Relaxed crystal structures

Li2Cu2Si (R-3m), relaxed in r2SCAN:
{"group": "R-3m", "cell": {"a": 4.028, "c": 12.975}, "sites": [["Li", "6c", 0, 0, 0.1994], ["Cu", "6c", 0, 0, 0.3879], ["Si", "3a", 0, 0, 0]]}

PrCu2Sn2 (P4/nmm), relaxed in r2SCAN:
{"group": "P4/nmm", "origin": 2, "cell": {"a": 4.466, "c": 10.565}, "sites": [["Pr", "2c", 0.25, 0.25, 0.2387], ["Cu", "2a", 0.75, 0.25, 0], ["Cu", "2c", 0.25, 0.25, 0.6348], ["Sn", "2b", 0.75, 0.25, 0.5], ["Sn", "2c", 0.25, 0.25, 0.8744]]}

Nd2Cu2Cd (Cmmm), relaxed in r2SCAN:
{"group": "Cmmm", "cell": {"a": 4.264, "b": 14.485, "c": 3.709}, "sites": [["Nd", "4i", 0, 0.1328, 0], ["Cu", "4j", 0, 0.2969, 0.5], ["Cd", "2c", 0.5, 0, 0.5]]}

Nd2Cu2Cd (Cmmm), relaxed in PBEsol:
{"group": "Cmmm", "cell": {"a": 4.244, "b": 14.242, "c": 3.644}, "sites": [["Nd", "4i", 0, 0.1328, 0], ["Cu", "4j", 0, 0.2979, 0.5], ["Cd", "2c", 0.5, 0, 0.5]]}

PrCu2Si2 (I4/mmm), relaxed in r2SCAN:
{"group": "I4/mmm", "cell": {"a": 4.095, "c": 9.9}, "sites": [["Pr", "2a", 0, 0, 0], ["Cu", "4d", 0, 0.5, 0.25], ["Si", "4e", 0, 0, 0.3777]]}
